Relaxed point defects in Bi2SO6 (C2/c)

Each is one defect in a periodic cell, named by the atoms that it adds and removes. Nearby atoms may have rearranged, and its site needn't be the most stable one. Unless it was free, the lattice is the bulk crystal's, which may come from another functional.

Bi in place of one O atom (Bi21O59S10, charge +4, atomic moments summing to 0.8 μB), relaxed in r2SCAN:
90
Lattice="-7.113 6.3447 -0.0124 -4.7533 -6.3447 -7.8554 -2.3596 -8.4596 7.843" pbc="T T T"
O -5.144 -5.329 -7.066
O -8.611 -2.007 -6.965
O -6.558 -3.618 -6.17
S -5.361 -4.446 -5.892
O -11.238 -1.437 -5.61
O -9.13 0.067 -4.979
O -9.14 -4.167 -4.914
O -5.598 -5.286 -4.7
O -12.606 -3.192 -4.702
Bi -8.074 -2.164 -4.742
Bi -8.102 -6.365 -4.561
Bi -10.772 -0.273 -3.549
Bi -3.682 -1.964 -3.37
Bi -10.828 -4.278 -3.291
O -6.475 -3.136 -3.197
O -6.167 1.046 -3.172
O -6.225 -7.336 -3.142
O -9.819 -6.468 -3.006
O -9.808 -2.244 -3.008
O -9.853 1.87 -2.831
O -8.051 -4.807 -2.377
O -7.699 -9.03 -2.289
O -7.784 -0.459 -2.22
O -7.62 3.546 -2.152
S -6.539 -12.476 -1.981
S -6.513 -8.204 -1.97
S -6.951 -3.896 -2.031
S -6.481 0.175 -2.03
O -12.393 -6.868 -1.757
O -5.376 -0.741 -1.744
O -5.331 -9.015 -1.645
Bi -4.369 -4.413 -1.3
O -3.266 -2.45 -1.05
O -10.324 -8.52 -1.006
O -3.591 -6.399 -0.921
O -10.357 -4.27 -0.932
O -7.255 -3.025 -0.889
O -6.808 -11.63 -0.8
O -6.835 -7.31 -0.828
O -6.59 1.084 -0.811
Bi -9.215 -10.487 -0.725
Bi -9.3 -6.333 -0.653
Bi -2.081 0.071 -0.668
Bi -9.509 -2.109 -0.624
Bi -8.594 2.16 -0.599
Bi -11.999 -8.466 0.566
O -7.488 -5.224 0.721
Bi -12.076 -4.309 0.652
Bi -4.776 2.085 0.661
O -7.424 -9.473 0.765
Bi -4.975 -1.971 0.803
O -7.474 -1.053 0.763
O -7.183 3.154 0.835
O -4.094 -4.162 0.851
O -3.801 0.034 0.939
Bi -5.138 -6.584 0.951
O -10.95 -6.248 0.98
O -3.999 -8.44 1.082
O -8.948 -3.546 1.633
O -1.741 -1.64 1.622
O -8.814 0.736 1.625
O -8.923 -7.837 1.672
S -7.769 -4.398 1.923
S -7.685 -0.181 1.936
S -7.753 -8.685 1.962
S -7.632 4.011 1.993
O -6.512 -12.097 2.182
O -6.437 0.559 2.218
O -6.577 -3.606 2.263
O -6.563 -7.885 2.357
O -4.434 -1.988 2.928
O -4.347 -6.29 3.044
O -8.084 -5.309 3.047
O -11.463 -4.193 2.993
O -8.043 -9.59 3.088
O -8.015 -1.011 3.113
Bi -10.43 -6.392 3.192
Bi -3.36 -4.276 3.293
Bi -10.38 -2.179 3.285
Bi -6.074 -6.303 4.631
Bi -6.125 -2.054 4.562
O -1.627 -5.253 4.69
O -8.611 -3.219 4.703
O -5.048 -8.541 4.872
O -4.98 -4.32 4.866
O -2.926 -7.038 5.634
S -8.778 -4.034 5.906
O -7.576 -4.834 6.163
O -5.467 -6.459 6.861
O -9.056 -3.172 7.064

Bi in place of one O atom (Bi21O59S10, charge -2, atomic moments summing to 0.8 μB), loosely relaxed in r2SCAN:
90
Lattice="-7.113 6.3447 -0.0124 -4.7533 -6.3447 -7.8554 -2.3596 -8.4596 7.843" pbc="T T T"
O -4.817 -5.313 -6.98
O -8.631 -2.102 -7.034
O -6.523 -3.784 -6.299
S -5.282 -4.445 -5.874
S -12.313 -2.277 -5.841
O -11.08 -1.514 -5.553
O -9.012 0.181 -5.084
O -9.232 -4.228 -5.004
O -6.162 -1.288 -4.882
O -5.536 -5.279 -4.69
O -12.646 -3.111 -4.665
Bi -8.339 -2.124 -4.667
Bi -8.168 -6.368 -4.625
O -6.743 -3.227 -3.403
Bi -10.713 0.077 -3.29
Bi -10.829 -4.255 -3.247
Bi -3.578 -2.095 -3.225
O -6.07 1.097 -3.211
O -9.655 2.087 -3.154
O -6.354 -7.334 -3.12
O -13.168 -5.254 -3.081
O -9.908 -6.516 -3.012
O -9.884 -2.265 -2.882
O -7.641 -0.553 -2.531
O -8.327 -4.738 -2.388
O -7.672 -9.153 -2.265
O -7.633 3.541 -2.291
S -7.088 -3.914 -2.131
S -6.449 0.17 -2.121
S -6.593 -8.201 -1.954
S -6.42 -12.473 -1.942
O -5.303 -0.719 -1.827
O -5.352 -8.89 -1.574
O -12.414 -7.032 -1.648
Bi -4.907 -4.821 -1.061
O -7.391 -2.888 -1.096
O -9.863 -0.005 -1.139
O -10.277 -8.566 -0.988
O -10.61 -4.44 -0.966
O -3.011 -2.006 -0.987
O -6.705 0.969 -0.902
O -6.697 -11.626 -0.763
O -7.038 -7.347 -0.829
Bi -9.299 -10.599 -0.688
Bi -9.435 -6.342 -0.72
Bi -9.473 -2.045 -0.642
Bi -2.064 0.034 -0.607
Bi -9.091 2.128 -0.583
Bi -4.812 -2.206 0.502
Bi -12.016 -8.476 0.605
O -7.626 -5.109 0.636
Bi -4.898 2.036 0.634
Bi -5.007 -10.621 0.714
O -7.591 -1.106 0.722
O -7.475 -9.574 0.795
O -3.762 0.114 0.94
O -7.274 3.174 0.877
O -11.071 -6.266 0.969
O -4.08 -8.357 1.086
Bi -5.493 -6.707 1.14
O -3.365 -3.695 1.205
O -8.624 -7.695 1.689
O -1.571 -1.394 1.713
O -8.829 0.685 1.716
O -8.936 -3.525 1.8
S -7.71 -4.33 1.888
S -7.694 -0.242 1.904
S -7.82 -8.865 2.043
O -6.489 -3.524 2.061
O -6.428 0.482 2.107
O -6.568 -11.942 2.29
O -6.553 -8.512 2.732
O -4.402 -6.17 3.011
O -7.783 -5.26 3.031
O -11.402 -4.142 3.029
O -4.362 -2.068 3.09
O -7.939 -1.069 3.105
Bi -10.378 -6.332 3.196
Bi -3.233 -4.162 3.306
Bi -10.412 -2.134 3.3
Bi -6.079 -2.159 4.542
Bi -6.053 -6.297 4.664
O -8.64 -3.166 4.666
O -5.084 -4.31 4.914
O -4.901 -8.569 4.952
O -2.891 -6.864 5.565
S -8.856 -4.042 5.836
O -7.626 -4.802 6.102
O -5.551 -6.445 6.837
O -9.152 -3.198 7.006

S in place of one O atom (Bi20O59S11, charge +2, atomic moments summing to 1.6 μB), loosely relaxed in r2SCAN:
90
Lattice="-7.113 6.3447 -0.0124 -4.7533 -6.3447 -7.8554 -2.3596 -8.4596 7.843" pbc="T T T"
O -5.059 -5.311 -7.081
O -8.657 -2.091 -6.914
O -6.55 -3.666 -6.176
S -5.323 -4.452 -5.901
O -11.252 -1.506 -5.628
O -9.193 -4.169 -4.953
O -9.048 -0.031 -4.926
O -5.599 -9.515 -4.704
O -5.559 -5.324 -4.732
Bi -8.11 -6.35 -4.628
Bi -8.087 -2.209 -4.613
Bi -10.859 -4.293 -3.3
Bi -3.801 -1.827 -3.259
Bi -11.002 -0.357 -3.321
O -6.321 1.08 -3.185
O -6.311 -7.389 -3.13
O -6.128 -3.139 -3.111
O -9.807 -6.415 -3.008
S -2.832 -4.288 -3.027
O -9.795 -2.289 -3.022
O -7.695 -4.762 -2.276
O -7.725 -0.658 -2.288
O -7.715 -9.094 -2.213
O -7.708 3.672 -2.199
S -6.509 -12.456 -1.96
S -6.458 -4.012 -1.958
S -6.597 0.229 -1.993
S -6.538 -8.259 -1.942
O -5.307 -9.03 -1.695
O -12.405 -6.908 -1.704
O -5.324 -4.912 -1.676
O -5.347 -0.505 -1.681
O -10.374 -8.587 -1.002
O -10.352 -4.342 -1.008
O -10.403 -0.205 -1.023
O -3.25 -2.143 -0.942
O -6.772 -11.589 -0.795
O -6.793 -7.386 -0.777
O -6.696 -3.156 -0.778
O -6.907 1.1 -0.847
Bi -9.298 -10.564 -0.685
Bi -9.264 -6.271 -0.744
Bi -9.294 -2.128 -0.654
Bi -2.122 0.087 -0.624
Bi -2.143 -4.106 -0.443
Bi -12.033 -8.562 0.572
Bi -4.905 -6.371 0.6
Bi -4.913 2.086 0.625
Bi -4.939 -10.583 0.695
O -7.522 -5.292 0.748
Bi -4.936 -2.088 0.669
O -7.479 -1.075 0.748
O -7.385 -9.534 0.803
O -7.419 3.156 0.795
O -3.835 0.116 0.94
O -3.878 -8.361 0.967
O -10.904 -6.215 0.969
O -3.887 -4.103 0.98
O -8.902 0.643 1.64
O -8.874 -7.885 1.651
O -8.959 -3.605 1.667
O -1.78 -1.514 1.673
S -7.78 -4.45 1.932
S -7.717 -0.207 1.921
S -7.65 -8.675 1.959
S -7.704 4.024 1.969
O -6.519 -12.049 2.188
O -6.509 0.592 2.191
O -6.499 -7.826 2.264
O -6.573 -3.685 2.275
O -4.546 -10.319 2.968
Bi -10.288 -6.575 3.049
O -4.401 -6.235 2.978
O -4.42 -1.999 2.963
O -7.951 -9.526 3.142
O -8.096 -5.356 3.08
O -7.998 -1.054 3.096
Bi -3.368 -8.434 3.245
Bi -3.373 -4.251 3.307
Bi -6.111 -6.266 4.585
Bi -6.13 -2.085 4.568
O -1.517 -5.256 4.708
O -8.588 -3.15 4.705
O -5.081 -8.427 4.905
O -5.047 -4.311 4.893
O -2.94 -6.948 5.63
S -8.847 -4.013 5.876
O -7.664 -4.864 6.134
O -5.554 -6.401 6.865
O -9.049 -3.149 7.071

S in place of one O atom (Bi20O59S11, charge +4), loosely relaxed in r2SCAN:
90
Lattice="-7.113 6.3447 -0.0124 -4.7533 -6.3447 -7.8554 -2.3596 -8.4596 7.843" pbc="T T T"
O -5.104 -5.294 -7.044
O -8.632 -1.993 -6.892
O -6.544 -3.641 -6.094
S -5.335 -4.494 -5.821
O -11.233 -1.523 -5.72
O -9.16 -4.177 -4.948
O -5.612 -9.419 -4.679
O -5.62 -5.379 -4.69
Bi -8.005 -2.372 -4.685
O -8.758 0.462 -4.722
Bi -8.134 -6.382 -4.646
Bi -10.891 -4.325 -3.348
Bi -3.783 -1.956 -3.309
O -6.259 -3.175 -3.197
S -8.968 0.663 -3.199
O -6.141 1.214 -3.16
O -6.665 -7.399 -3.065
Bi -4.194 -6.98 -2.992
O -9.839 -6.416 -2.983
O -9.818 -2.315 -2.985
O -7.866 -0.355 -2.434
O -7.696 -4.814 -2.217
O -7.751 -9.264 -2.087
O -7.732 3.673 -2.13
S -6.462 -4.031 -1.996
S -6.445 0.39 -2.02
S -6.525 -12.497 -1.936
S -6.695 -8.286 -1.879
O -5.34 -8.903 -1.775
O -5.266 -4.875 -1.779
O -5.512 -0.686 -1.788
O -12.464 -7.002 -1.637
O -10.377 -8.551 -1.009
O -10.444 -4.319 -1.032
O -10.482 -0.371 -0.967
O -3.259 -2.217 -0.921
O -6.8 -11.636 -0.768
Bi -9.29 -6.258 -0.784
O -6.647 -3.14 -0.834
O -6.774 1.127 -0.825
O -6.901 -7.465 -0.685
Bi -9.29 -10.566 -0.632
Bi -9.336 -2.277 -0.603
Bi -2.159 0.046 -0.597
Bi -2.231 -4.086 -0.38
Bi -12.041 -8.48 0.459
Bi -4.903 2.112 0.625
Bi -5.022 -10.594 0.657
Bi -4.913 -6.486 0.738
O -7.253 -5.248 0.709
Bi -4.972 -2.085 0.662
O -7.529 -1.028 0.693
O -7.6 3.175 0.773
O -7.498 -9.592 0.855
O -10.921 -6.133 0.916
O -3.895 0.113 0.883
O -3.87 -4.065 1.049
O -10.95 -2.119 1.017
O -8.913 0.703 1.626
O -8.78 -7.753 1.697
O -8.921 -3.872 1.725
O -1.793 -1.407 1.706
S -7.542 -4.436 1.887
S -7.757 -0.194 1.89
S -7.646 -8.644 1.973
S -7.735 4.085 1.958
O -6.53 -3.421 2.139
O -6.384 -7.911 2.194
O -6.53 0.571 2.2
O -6.506 -12.127 2.302
Bi -10.045 -5.87 2.896
O -4.436 -10.481 2.979
O -4.332 -6.263 2.991
O -4.399 -2.027 2.995
O -8.078 -1.066 3.039
O -7.62 -5.319 3.08
O -7.899 -9.442 3.211
Bi -3.347 -8.409 3.338
Bi -3.337 -4.218 3.323
Bi -6.125 -2.101 4.532
Bi -6.014 -6.274 4.616
O -8.601 -3.225 4.683
O -8.569 1.041 4.741
O -5.115 -8.557 4.904
O -5.076 -4.268 4.859
O -2.975 -6.956 5.61
S -8.838 -4.044 5.891
O -7.666 -4.902 6.142
O -5.548 -6.425 6.94
O -8.978 -3.138 7.074

S in place of one O atom (Bi20O59S11, charge +6), loosely relaxed in r2SCAN:
90
Lattice="-7.113 6.3447 -0.0124 -4.7533 -6.3447 -7.8554 -2.3596 -8.4596 7.843" pbc="T T T"
O -5.134 -5.298 -7.042
O -8.633 -1.985 -6.878
O -6.53 -3.595 -6.114
S -5.357 -4.491 -5.829
O -11.299 -1.504 -5.626
O -4.146 -3.734 -5.493
O -9.146 -4.19 -4.903
O -5.644 -9.512 -4.699
O -5.738 -5.379 -4.71
Bi -7.977 -2.39 -4.737
Bi -8.163 -6.398 -4.642
O -8.653 0.331 -4.519
Bi -10.922 -4.309 -3.362
Bi -3.755 -1.947 -3.33
O -6.244 -3.143 -3.209
O -6.397 -7.461 -3.06
Bi -4.298 -6.741 -3.124
O -6.167 1.188 -3.122
O -9.907 -6.406 -2.983
O -9.984 -2.189 -3.004
S -8.823 0.474 -3.043
O -7.683 -4.819 -2.266
O -7.748 -0.487 -2.311
O -7.812 -9.105 -2.134
O -7.755 3.629 -2.142
S -6.474 -4.008 -2.023
S -6.544 -12.497 -1.947
S -6.33 0.376 -1.95
S -6.622 -8.325 -1.827
O -5.261 -4.847 -1.805
O -5.348 -0.655 -1.746
O -5.395 -9.109 -1.638
O -12.492 -7.006 -1.622
O -10.399 -4.297 -1.065
O -10.513 -0.288 -1.062
O -10.409 -8.542 -1.019
O -6.676 -3.139 -0.853
O -3.247 -2.206 -0.887
O -6.849 -11.633 -0.788
Bi -9.292 -6.273 -0.805
O -6.694 1.092 -0.759
Bi -9.296 -10.55 -0.652
O -6.821 -7.421 -0.697
Bi -9.397 -2.234 -0.692
Bi -2.168 0.041 -0.586
Bi -2.223 -4.054 -0.362
Bi -12.063 -8.453 0.416
Bi -5.025 -10.559 0.591
Bi -4.892 2.138 0.645
Bi -4.911 -6.448 0.746
O -7.17 -5.264 0.71
Bi -4.986 -2.09 0.678
O -7.539 -1.042 0.697
O -7.447 -9.576 0.839
O -7.576 3.205 0.768
O -10.926 -6.155 0.886
O -10.947 -2.113 0.917
O -3.884 -4.07 1.043
O -3.889 0.128 0.954
O -8.937 0.684 1.621
O -8.778 -7.77 1.689
O -8.93 -3.971 1.69
O -1.845 -1.457 1.747
S -7.516 -4.466 1.882
S -7.774 -0.204 1.89
S -7.622 -8.63 1.961
S -7.769 4.06 1.986
O -6.566 -3.399 2.142
O -6.368 -7.878 2.187
O -6.554 0.565 2.214
Bi -10.046 -5.768 2.831
O -4.435 -10.444 2.936
O -4.354 -6.244 2.986
O -4.446 -2.036 2.988
O -8.097 -1.079 3.044
O -7.602 -5.341 3.08
O -7.862 -9.438 3.202
Bi -3.344 -8.368 3.349
Bi -3.345 -4.209 3.319
Bi -6.168 -2.101 4.514
Bi -6.011 -6.264 4.623
O -8.658 -3.249 4.651
O -8.553 1.039 4.735
O -5.077 -8.559 4.898
O -5.081 -4.266 4.875
O -2.989 -6.955 5.57
S -8.873 -4.06 5.876
O -7.686 -4.895 6.131
O -5.556 -6.416 6.958
O -9.02 -3.137 7.047

S in place of one O atom (Bi20O59S11, charge -2), loosely relaxed in r2SCAN:
90
Lattice="-7.113 6.3447 -0.0124 -4.7533 -6.3447 -7.8554 -2.3596 -8.4596 7.843" pbc="T T T"
O -4.916 -5.283 -6.998
O -8.656 -2.075 -7.026
O -6.506 -3.687 -6.2
S -5.286 -4.432 -5.847
O -11.212 -1.471 -5.572
O -9.215 -4.101 -5.032
O -9.195 0.177 -4.967
O -5.569 -9.486 -4.663
Bi -8.212 -6.428 -4.661
O -5.539 -5.298 -4.682
Bi -8.172 -2.137 -4.621
Bi -10.782 -4.2 -3.274
O -6.73 -3.258 -3.313
Bi -10.773 0.078 -3.296
Bi -3.683 -2.152 -3.169
O -6.184 1.042 -3.164
O -6.232 -7.285 -3.11
O -9.598 2.015 -3.084
O -9.967 -6.555 -3.037
O -9.831 -2.147 -3.008
O -8.523 -4.653 -2.47
O -7.751 -0.573 -2.339
O -7.674 3.562 -2.266
O -7.678 -8.96 -2.191
S -7.098 -4.149 -2.132
S -6.515 0.159 -2.024
S -6.443 -12.482 -1.95
S -6.467 -8.16 -1.942
O -5.377 -0.75 -1.761
O -5.285 -9 -1.689
O -12.452 -7.058 -1.644
S -4.67 -4.273 -1.364
O -10.348 -8.566 -1.012
O -7.288 -3.182 -0.977
O -10.566 -4.434 -0.938
O -3.018 -1.999 -0.898
O -10.245 -0.145 -0.875
O -6.699 -11.607 -0.784
O -6.684 -7.295 -0.759
O -6.73 0.994 -0.832
Bi -9.326 -10.566 -0.679
Bi -9.434 -6.366 -0.743
Bi -9.362 -2.157 -0.652
Bi -2.204 -4.257 -0.649
Bi -2.134 0.043 -0.614
Bi -4.88 -2.302 0.494
Bi -12.062 -8.489 0.624
Bi -4.939 2.093 0.602
Bi -5 -10.609 0.699
Bi -4.88 -6.359 0.691
O -7.559 -1.125 0.719
O -7.413 -9.524 0.779
O -7.501 -5.371 0.758
O -7.388 3.185 0.846
O -11.063 -6.301 0.918
O -3.967 -8.39 1.031
O -3.845 0.115 0.954
O -3.651 -4.013 1.206
O -8.907 -7.905 1.677
O -8.9 -3.66 1.681
O -1.722 -1.451 1.736
O -8.88 0.598 1.736
S -7.68 -4.461 1.896
S -7.706 -0.271 1.916
S -7.701 -8.701 1.974
S -7.656 4.052 2.002
O -6.471 -3.625 2.051
O -6.476 0.502 2.138
O -6.513 -12.001 2.315
O -6.53 -7.857 2.278
O -4.377 -6.205 3.006
O -11.471 -4.164 3.009
O -4.409 -2.069 2.991
O -7.957 -9.592 3.12
O -7.835 -5.248 3.135
O -7.935 -1.142 3.091
Bi -10.408 -6.355 3.203
Bi -3.387 -8.499 3.282
Bi -3.279 -4.233 3.352
Bi -6.143 -2.175 4.519
Bi -6.067 -6.336 4.57
O -8.692 -3.133 4.69
O -8.42 1.049 4.747
O -5.015 -8.552 4.917
O -5.063 -4.324 4.909
O -2.931 -6.856 5.58
S -8.898 -4.02 5.855
O -7.661 -4.773 6.113
O -5.589 -6.405 6.85
O -9.191 -3.174 7.033

S in place of one O atom (Bi20O59S11, charge -4), relaxed in r2SCAN:
90
Lattice="-7.113 6.3447 -0.0124 -4.7533 -6.3447 -7.8554 -2.3596 -8.4596 7.843" pbc="T T T"
O -8.602 -2.066 -7.06
O -4.866 -5.316 -6.978
O -6.441 -3.688 -6.226
S -5.235 -4.436 -5.845
O -11.277 -1.497 -5.566
O -9.295 -3.977 -5.147
O -9.155 0.217 -5.029
Bi -8.507 -6.743 -4.936
O -5.697 -9.457 -4.651
O -5.487 -5.267 -4.664
Bi -8.212 -2.109 -4.619
O -6.768 -3.278 -3.374
Bi -10.73 -4.251 -3.348
O -6.397 1.065 -3.257
Bi -3.75 -6.152 -3.158
Bi -3.683 -2.171 -3.151
O -9.598 2.076 -3.142
O -6.097 -7.34 -2.992
O -10.161 -6.587 -3.018
O -13.025 -5.302 -3.024
O -9.773 -2.22 -2.972
O -8.53 -4.795 -2.662
S -7.138 -4.257 -2.265
O -7.771 -0.65 -2.311
O -7.694 3.528 -2.255
S -6.596 0.202 -2.066
O -7.489 -9.047 -1.994
S -13.523 -6.149 -1.938
O -5.373 -0.586 -1.851
S -6.321 -8.2 -1.828
O -5.12 -9.018 -1.555
O -12.523 -7.159 -1.59
S -4.706 -4.321 -1.455
O -7.402 -3.373 -1.063
O -10.301 -8.588 -1.039
O -10.454 -4.428 -0.976
Bi -9.407 -6.384 -0.857
O -3.006 -1.97 -0.914
O -10.261 -0.162 -0.91
O -6.832 1.055 -0.9
O -6.677 -11.641 -0.747
Bi -9.253 -10.618 -0.661
O -6.554 -7.308 -0.653
Bi -9.347 -2.175 -0.732
Bi -2.12 0.099 -0.665
Bi -2.278 -4.16 -0.549
Bi -4.937 2.228 0.525
Bi -12.031 -8.451 0.628
Bi -4.953 -2.101 0.62
O -3.856 0.309 0.64
Bi -4.94 -10.576 0.653
Bi -4.875 -6.34 0.672
O -7.429 -1.107 0.719
O -7.259 -9.551 0.84
O -11.026 -6.351 0.791
O -7.381 -5.364 0.839
O -7.518 3.2 0.865
O -4.009 -8.392 1.021
O -3.656 -3.875 1.281
O -8.872 -7.976 1.614
O -8.96 0.504 1.628
O -8.866 -3.665 1.654
O -1.784 -1.382 1.74
S -7.628 -4.416 1.927
S -7.72 -0.255 1.896
S -7.656 -8.717 1.992
S -7.743 4.075 2.023
O -6.453 -3.53 2.1
O -6.589 0.652 2.142
O -6.454 -12.002 2.286
O -6.544 -7.814 2.333
O -4.39 -10.449 2.997
O -4.49 -6.251 3.023
O -7.94 -9.593 3.14
O -7.941 -1.114 3.067
Bi -3.42 -8.457 3.249
Bi -10.423 -6.351 3.155
O -7.796 -5.16 3.192
Bi -3.255 -4.319 3.434
O -4.187 -2.397 3.726
Bi -6.109 -6.359 4.584
Bi -6.16 -2.315 4.646
O -8.828 -3.094 4.704
O -5.014 -8.526 4.914
O -5.063 -4.443 4.977
O -2.927 -6.761 5.512
S -8.956 -4.01 5.852
O -7.674 -4.715 6.045
O -5.518 -6.286 6.828
O -9.221 -3.217 7.062

S in place of one O atom (Bi20O59S11, charge +3, atomic moments summing to 0.7 μB), loosely relaxed in r2SCAN:
90
Lattice="-7.113 6.3447 -0.0124 -4.7533 -6.3447 -7.8554 -2.3596 -8.4596 7.843" pbc="T T T"
O -5.198 -5.282 -7.075
O -8.632 -1.899 -6.838
O -6.592 -3.605 -6.089
S -5.398 -4.468 -5.846
O -11.282 -1.53 -5.715
O -9.169 -4.133 -4.883
O -9.033 0.356 -4.761
O -5.642 -9.462 -4.7
O -5.67 -5.373 -4.719
Bi -8.158 -6.363 -4.644
Bi -8.061 -2.27 -4.598
S -9.63 1.277 -3.64
Bi -10.872 -4.31 -3.333
O -6.239 -3.177 -3.186
Bi -3.792 -1.903 -3.246
O -6.676 -7.431 -3.078
O -6.241 1.121 -3.139
Bi -4.262 -6.937 -2.993
O -9.85 -6.406 -2.978
O -9.827 -2.267 -2.964
O -7.705 -4.799 -2.215
O -7.649 -0.615 -2.222
O -7.683 3.635 -2.191
O -7.797 -9.266 -2.088
S -6.457 -4.042 -2.003
S -6.466 0.222 -2
S -6.532 -12.482 -1.921
S -6.729 -8.3 -1.873
O -5.283 -4.923 -1.801
O -5.236 -0.607 -1.775
O -5.388 -8.927 -1.732
O -12.454 -6.975 -1.649
O -10.377 -8.538 -0.981
O -10.385 -4.264 -1.01
O -3.215 -2.343 -1.004
O -10.456 -0.291 -1.001
O -6.787 -11.619 -0.756
O -6.602 -3.176 -0.818
O -6.657 1.036 -0.773
O -6.952 -7.45 -0.704
Bi -9.294 -6.239 -0.749
Bi -9.244 -2.157 -0.68
Bi -9.316 -10.565 -0.585
Bi -2.141 0.071 -0.6
Bi -2.158 -4.23 -0.432
Bi -12.039 -8.455 0.483
Bi -4.891 -2.135 0.607
Bi -4.947 2.051 0.613
Bi -4.94 -10.537 0.663
O -7.296 -5.276 0.726
O -7.53 -9.577 0.827
Bi -4.91 -6.469 0.751
O -7.363 -1.099 0.765
O -7.59 3.138 0.762
O -3.895 0.102 0.904
O -10.892 -6.101 0.953
O -3.801 -4.146 1.003
O -10.917 -2.065 0.991
O -8.856 0.591 1.596
O -8.831 -7.772 1.719
O -8.848 -3.765 1.73
O -1.829 -1.457 1.679
S -7.526 -4.42 1.888
S -7.654 -0.223 1.911
S -7.764 4.049 1.942
S -7.684 -8.66 1.971
O -6.425 -3.496 2.125
O -6.548 -12.134 2.249
O -6.425 -7.918 2.188
O -6.479 0.63 2.205
O -11.45 -4.081 2.933
O -4.372 -6.269 2.975
Bi -10.002 -5.859 2.98
O -4.39 -2.037 3.001
O -7.643 -5.291 3.098
O -7.938 -1.05 3.101
O -7.925 -9.48 3.186
Bi -3.316 -8.401 3.316
Bi -3.371 -4.239 3.342
Bi -6.108 -2.106 4.547
Bi -6.069 -6.315 4.645
O -8.565 -3.208 4.698
O -8.616 1.048 4.738
O -5.037 -8.538 4.868
O -5.084 -4.319 4.868
O -2.976 -6.961 5.65
S -8.818 -4.047 5.889
O -7.638 -4.891 6.161
O -5.563 -6.444 6.942
O -9.007 -3.161 7.075

S in place of one O atom (Bi20O59S11, charge +1, atomic moments summing to 0.8 μB), loosely relaxed in r2SCAN:
90
Lattice="-7.113 6.3447 -0.0124 -4.7533 -6.3447 -7.8554 -2.3596 -8.4596 7.843" pbc="T T T"
O -5.022 -5.31 -7.053
O -8.622 -2.071 -6.911
O -6.54 -3.69 -6.149
S -5.308 -4.461 -5.875
O -11.246 -1.516 -5.633
O -9.196 -4.143 -4.939
O -9.089 0.003 -4.94
O -5.536 -5.341 -4.71
O -12.702 -3.181 -4.72
Bi -8.124 -6.352 -4.615
Bi -8.088 -2.188 -4.61
Bi -10.857 -4.264 -3.294
Bi -3.814 -1.847 -3.271
Bi -10.983 -0.315 -3.324
O -6.365 -7.402 -3.156
O -6.344 1.083 -3.167
O -6.17 -3.172 -3.117
O -9.814 -6.428 -2.997
S -2.823 -4.294 -2.995
O -9.791 -2.278 -2.995
O -7.752 -4.762 -2.266
O -7.724 -0.658 -2.257
O -7.726 -9.126 -2.223
O -7.703 3.659 -2.21
S -6.513 -12.468 -1.979
S -6.56 -8.268 -1.967
S -6.502 -4.031 -1.956
S -6.597 0.238 -1.979
O -5.317 -9.027 -1.732
O -12.417 -6.931 -1.74
O -5.394 -4.95 -1.661
O -5.348 -0.5 -1.671
O -10.346 -8.575 -1.002
O -10.357 -4.322 -0.996
O -10.352 -0.153 -0.977
O -3.228 -2.132 -0.914
O -6.762 -11.613 -0.801
O -6.813 -7.408 -0.795
O -6.728 -3.155 -0.785
O -6.904 1.105 -0.823
Bi -9.293 -10.564 -0.68
Bi -9.29 -6.284 -0.724
Bi -9.285 -2.115 -0.65
Bi -2.138 0.065 -0.626
Bi -2.175 -4.14 -0.451
Bi -12.024 -8.523 0.607
Bi -4.918 -6.389 0.614
Bi -4.907 2.097 0.631
Bi -4.95 -10.6 0.664
Bi -4.94 -2.085 0.659
O -7.425 -9.561 0.773
O -7.458 -5.292 0.76
O -7.471 -1.061 0.762
O -7.432 3.161 0.786
O -10.996 -6.251 0.888
O -3.856 0.118 0.948
O -3.865 -8.363 0.955
O -3.896 -4.115 0.96
O -8.872 -7.852 1.595
O -8.906 -3.634 1.698
O -1.776 -1.508 1.691
O -8.896 0.642 1.671
S -7.689 -8.68 1.92
S -7.685 -4.432 1.938
S -7.703 -0.199 1.939
S -7.702 4.02 1.966
O -6.514 -12.043 2.232
O -6.505 -7.874 2.231
O -6.5 -3.598 2.197
O -6.5 0.607 2.2
O -4.505 -10.355 2.94
O -4.425 -6.23 2.957
O -4.41 -1.992 2.96
O -8.016 -9.515 3.102
Bi -10.313 -6.47 3.058
O -7.901 -5.305 3.116
O -7.963 -1.053 3.112
Bi -10.469 -2.126 3.228
Bi -3.383 -4.261 3.303
Bi -6.11 -6.288 4.584
Bi -6.124 -2.08 4.572
O -1.529 -5.254 4.699
O -8.599 -3.145 4.701
O -5.026 -8.473 4.916
O -5.061 -4.328 4.877
O -2.952 -6.947 5.615
S -8.856 -4.007 5.875
O -7.661 -4.84 6.137
O -5.561 -6.417 6.893
O -9.077 -3.141 7.06
